Relaxed structures: P-31m CaSb2O6(10-11) on P63mc BeO(10-10)

2 cells of CaSb2O6(10-11) on 6 of BeO(10-10), with [1-210] along [1-210]; the film is strained by +2.4% and −3.0% in the plane and +0.2% along its normal. The learned potential PET-MAD placed the film on the substrate, for up to three pairs of terminations. DFT then relaxed up to 6 Å on each side of the interface, with the rest of the substrate held and the rest of the film rigid, and the same atoms of each slab alone.

The interface (84 Be, 12 Ca, 156 O and 24 Sb atoms), relaxed in r2SCAN+rVV10:
276
Lattice="5.3774 0 0 0 13.0987 0 0 0 50.4" pbc="T T F"
O 2.688 2.743 7.453
O 5.376 2.743 7.453
O 2.688 7.109 7.453
O 5.376 7.109 7.453
O 2.688 11.475 7.453
O 5.376 11.475 7.453
Be 2.687 4.226 7.676
Be 5.376 4.226 7.676
Be 2.687 8.592 7.676
Be 5.376 8.592 7.676
Be 2.687 12.959 7.676
Be 5.376 12.959 7.676
Be 1.344 2.197 8.087
Be 4.032 2.197 8.087
Be 1.344 6.563 8.087
Be 4.032 6.563 8.087
Be 1.344 10.929 8.087
Be 4.032 10.929 8.087
O 1.342 0.538 8.153
O 4.031 0.538 8.153
O 1.342 4.905 8.153
O 4.031 4.905 8.153
O 1.342 9.271 8.153
O 4.031 9.271 8.153
O 1.343 2.722 9.745
O 4.032 2.722 9.745
O 1.343 7.088 9.745
O 4.032 7.088 9.745
O 1.343 11.454 9.745
O 4.032 11.454 9.745
Be 1.344 4.351 9.776
Be 4.033 4.351 9.776
Be 1.344 8.717 9.776
Be 4.033 8.717 9.776
Be 1.344 13.084 9.776
Be 4.033 13.084 9.776
O 0 0.537 10.504
O 2.689 0.537 10.504
Be 0 2.193 10.497
Be 2.688 2.193 10.497
O 0 4.903 10.504
O 2.689 4.903 10.504
Be 0 6.559 10.497
Be 2.688 6.559 10.497
O 0 9.27 10.504
O 2.689 9.27 10.504
Be 0 10.925 10.497
Be 2.688 10.925 10.497
Be 0 0 12.059
Be 2.689 0 12.059
O 0 2.716 12.059
O 2.689 2.716 12.059
Be 0 4.366 12.059
Be 2.689 4.366 12.059
O 0 7.082 12.059
O 2.689 7.082 12.059
Be 0 8.732 12.059
Be 2.689 8.732 12.059
O 0 11.448 12.059
O 2.689 11.448 12.059
O 1.344 0.533 12.835
O 4.033 0.533 12.835
Be 1.344 2.183 12.835
Be 4.033 2.183 12.835
O 1.344 4.899 12.835
O 4.033 4.899 12.835
Be 1.344 6.549 12.835
Be 4.033 6.549 12.835
O 1.344 9.265 12.835
O 4.033 9.265 12.835
Be 1.344 10.915 12.835
Be 4.033 10.915 12.835
Be 1.344 0 14.387
Be 4.033 0 14.387
O 1.344 2.716 14.387
O 4.033 2.716 14.387
Be 1.344 4.366 14.387
Be 4.033 4.366 14.387
O 1.344 7.082 14.387
O 4.033 7.082 14.387
Be 1.344 8.732 14.387
Be 4.033 8.732 14.387
O 1.344 11.448 14.387
O 4.033 11.448 14.387
O 0 0.533 15.163
O 2.689 0.533 15.163
Be 0 2.183 15.163
Be 2.689 2.183 15.163
O 0 4.899 15.163
O 2.689 4.899 15.163
Be 0 6.549 15.163
Be 2.689 6.549 15.163
O 0 9.265 15.163
O 2.689 9.265 15.163
Be 0 10.915 15.163
Be 2.689 10.915 15.163
Be 0 0 16.715
Be 2.689 0 16.715
O 0 2.716 16.715
O 2.689 2.716 16.715
Be 0 4.366 16.715
Be 2.689 4.366 16.715
O 0 7.082 16.715
O 2.689 7.082 16.715
Be 0 8.732 16.715
Be 2.689 8.732 16.715
O 0 11.448 16.715
O 2.689 11.448 16.715
O 1.344 0.533 17.492
O 4.033 0.533 17.492
Be 1.344 2.183 17.492
Be 4.033 2.183 17.492
O 1.344 4.899 17.492
O 4.033 4.899 17.492
Be 1.344 6.549 17.492
Be 4.033 6.549 17.492
O 1.344 9.265 17.492
O 4.033 9.265 17.492
Be 1.344 10.915 17.492
Be 4.033 10.915 17.492
Be 1.327 0.004 19.041
Be 4.034 0.012 19.041
O 1.315 2.721 19.036
O 4.01 2.729 19.045
Be 1.335 4.362 19.038
Be 4.035 4.376 19.044
O 1.354 11.442 19.024
O 4.039 11.454 19.021
O 1.358 7.088 19.066
O 4.057 7.07 19.085
Be 1.348 8.745 19.069
Be 4.05 8.729 19.061
O 2.674 0.543 19.777
O 5.367 0.548 19.813
Be 2.653 2.172 19.792
Be 5.341 2.172 19.814
O 0.017 4.898 19.828
O 2.672 4.904 19.803
Be 2.687 6.553 19.825
O 2.714 9.269 19.813
O 5.372 9.251 19.838
Be 2.714 10.912 19.771
Be 5.375 10.901 19.76
Be 0.053 6.544 19.857
Be 2.677 0.066 21.34
O 2.584 2.685 21.346
Be 2.709 4.308 21.324
O 0.037 11.505 21.264
O 2.708 11.516 21.336
Be 5.348 0.047 21.446
O 5.3 2.682 21.4
Be 5.335 4.303 21.398
O 2.732 7.089 21.437
Be 2.692 8.779 21.436
Be 0.047 8.739 21.537
O 0.087 7.058 21.553
Be 1.36 10.856 21.792
Be 4.079 6.404 21.867
O 4.022 4.906 22.019
O 1.385 9.383 22.034
Be 4.106 11.053 22.035
O 3.971 0.591 22.128
Be 1.228 2.057 22.079
Be 3.914 2.17 22.145
O 1.347 0.514 22.157
O 1.344 4.731 22.167
O 4.01 9.402 22.18
Be 1.582 6.375 22.376
O 3.504 2.844 23.644
O 4.36 11.551 23.551
O 2.291 6.043 23.92
O 0.897 2.431 24.082
O 0.099 8.591 24.123
Sb 1.885 4.18 24.177
Ca 2.661 13.09 24.161
Sb 4.006 9.868 24.319
O 2.91 8.362 24.763
O 2.226 10.799 24.822
O 0.154 4.622 25.084
Ca 4.279 6.57 25.177
Sb 4.591 2.896 25.304
Sb 1.3 9.219 25.545
O 3.918 1.083 25.766
O 2.925 3.922 25.859
O 4.995 10.168 26.062
O 0.808 7.414 26.189
O 5.25 2.704 27.182
O 3.368 6.533 27.246
O 0.751 13.062 27.176
O 2.218 9.261 27.338
Sb 4.484 0.896 27.719
Sb 1.686 7.429 27.897
O 3.42 12.328 28.008
O 0.719 5.716 28.206
Ca 1.777 3.696 28.307
Ca 4.345 10.231 28.338
O 2.79 1.628 28.511
O 0.009 8.163 28.724
Sb 4.407 6.472 28.933
Sb 1.746 13.027 28.878
O 3.719 4.665 29.318
O 1.031 11.215 29.318
O 0.039 0.819 29.529
O 2.727 7.369 29.529
O 0.734 3.594 30.551
O 3.423 10.143 30.551
O 5.119 6.298 30.763
O 2.43 12.848 30.763
Sb 4.422 4.481 31.175
Sb 1.733 11.031 31.175
O 3.409 2.791 31.445
O 0.721 9.34 31.445
Ca 4.419 0.72 31.724
Ca 1.73 7.269 31.724
O 2.741 5.198 32.005
O 0.053 11.748 32.005
Sb 1.729 3.509 32.274
Sb 4.418 10.058 32.274
O 1.031 1.692 32.686
O 3.719 8.242 32.686
O 0.039 4.396 32.898
O 2.727 10.945 32.898
O 3.423 0.621 33.919
O 0.734 7.17 33.919
O 2.43 3.325 34.131
O 5.119 9.875 34.131
Sb 1.733 1.508 34.543
Sb 4.422 8.058 34.543
O 3.409 6.367 34.813
O 0.721 12.917 34.813
Ca 4.419 4.296 35.092
Ca 1.73 10.845 35.092
O 0.053 2.225 35.374
O 2.741 8.775 35.374
Sb 4.418 0.536 35.642
Sb 1.729 7.085 35.642
O 1.031 5.269 36.055
O 3.719 11.818 36.055
O 2.727 1.423 36.266
O 0.039 7.972 36.266
O 3.423 4.197 37.288
O 0.734 10.746 37.288
O 5.119 0.352 37.499
O 2.43 6.902 37.499
Sb 1.733 5.085 37.911
Sb 4.422 11.634 37.911
O 0.718 3.392 38.168
O 3.406 9.942 38.168
Ca 1.743 1.328 38.42
Ca 4.432 7.878 38.42
O 0.048 5.795 38.738
O 2.737 12.344 38.738
Sb 4.422 4.095 39.02
Sb 1.734 10.645 39.02
O 3.68 2.304 39.48
O 0.991 8.853 39.48
O 2.726 4.982 39.637
O 0.037 11.531 39.637
O 0.712 1.211 40.527
O 3.4 7.761 40.527
O 5.13 3.934 40.871
O 2.441 10.483 40.871
Sb 4.447 2.111 41.33
Sb 1.758 8.66 41.33
O 3.496 0.355 41.611
O 0.807 6.904 41.611
Ca 1.9 4.859 41.826
Ca 4.589 11.408 41.826
Sb 1.679 0.959 42.214
O 2.74 2.682 42.215
Sb 4.368 7.508 42.214
O 0.052 9.231 42.215
O 3.752 5.861 42.821
O 1.063 12.41 42.821
O 0.189 2.071 42.938
O 2.877 8.62 42.938

The strained slab of P-31m CaSb2O6(10-11) alone (12 Ca, 72 O and 24 Sb atoms), relaxed in r2SCAN+rVV10:
108
Lattice="5.3774 0 0 0 13.0987 0 0 0 33.6" pbc="T T F"
O 3.26 2.943 7.292
O 0.572 9.492 7.292
O 2.375 5.691 7.407
O 5.064 12.24 7.408
O 0.703 2.332 7.998
Sb 1.769 4.046 8.01
O 3.391 8.881 7.997
Sb 4.458 10.595 8.011
Ca 1.556 0.156 8.375
Ca 4.245 6.705 8.375
O 5.333 4.656 8.616
O 2.644 11.205 8.616
Sb 4.382 2.907 8.893
Sb 1.693 9.456 8.894
O 3.708 1.083 9.343
O 1.02 7.632 9.342
O 2.734 3.801 9.695
O 0.046 10.351 9.695
O 0.73 0.034 10.572
O 3.419 6.582 10.572
O 5.145 2.712 10.737
O 2.456 9.262 10.738
Sb 4.411 0.917 11.192
Sb 1.723 7.466 11.191
O 0.718 5.77 11.472
O 3.407 12.319 11.472
Ca 1.708 3.683 11.795
Ca 4.397 10.232 11.795
O 2.737 1.618 12.039
O 0.049 8.167 12.039
Sb 4.412 6.478 12.294
Sb 1.723 13.028 12.294
O 3.711 4.662 12.709
O 1.023 11.211 12.709
O 0.03 0.816 12.92
O 2.719 7.365 12.92
O 0.726 3.59 13.942
O 3.415 10.14 13.942
O 5.111 6.295 14.153
O 2.422 12.844 14.153
Sb 4.414 4.478 14.565
Sb 1.725 11.027 14.565
O 3.401 2.788 14.836
O 0.713 9.337 14.836
Ca 4.411 0.716 15.115
Ca 1.722 7.266 15.115
O 2.733 5.195 15.396
O 0.044 11.744 15.396
Sb 1.721 3.505 15.665
Sb 4.41 10.055 15.665
O 1.023 1.689 16.077
O 3.711 8.238 16.077
O 0.03 4.392 16.288
O 2.719 10.941 16.288
O 3.415 0.617 17.31
O 0.726 7.167 17.31
O 2.422 3.322 17.522
O 5.111 9.871 17.522
Sb 1.725 1.505 17.934
Sb 4.414 8.054 17.934
O 3.401 6.364 18.204
O 0.713 12.913 18.204
Ca 4.411 4.293 18.483
Ca 1.722 10.842 18.483
O 0.044 2.222 18.764
O 2.733 8.771 18.764
Sb 4.41 0.532 19.033
Sb 1.721 7.081 19.033
O 1.023 5.265 19.445
O 3.711 11.815 19.445
O 2.719 1.419 19.657
O 0.03 7.968 19.657
O 3.415 4.194 20.678
O 0.726 10.743 20.678
O 5.111 0.349 20.89
O 2.422 6.898 20.89
Sb 1.725 5.081 21.302
Sb 4.414 11.631 21.302
O 0.71 3.389 21.559
O 3.398 9.938 21.559
Ca 1.735 1.325 21.811
Ca 4.423 7.874 21.811
O 0.04 5.791 22.129
O 2.729 12.341 22.129
Sb 4.414 4.092 22.41
Sb 1.725 10.641 22.41
O 3.671 2.3 22.871
O 0.983 8.85 22.871
O 2.718 4.978 23.028
O 0.029 11.528 23.028
O 0.704 1.208 23.918
O 3.392 7.757 23.918
O 5.122 3.93 24.262
O 2.433 10.48 24.262
Sb 4.439 2.107 24.721
Sb 1.75 8.657 24.721
O 3.488 0.351 25.002
O 0.799 6.901 25.002
Ca 1.892 4.856 25.216
Ca 4.581 11.405 25.216
Sb 1.671 0.956 25.605
O 2.732 2.678 25.606
Sb 4.36 7.505 25.605
O 0.044 9.227 25.606
O 3.744 5.858 26.212
O 1.055 12.407 26.212
O 0.181 2.067 26.329
O 2.869 8.617 26.329
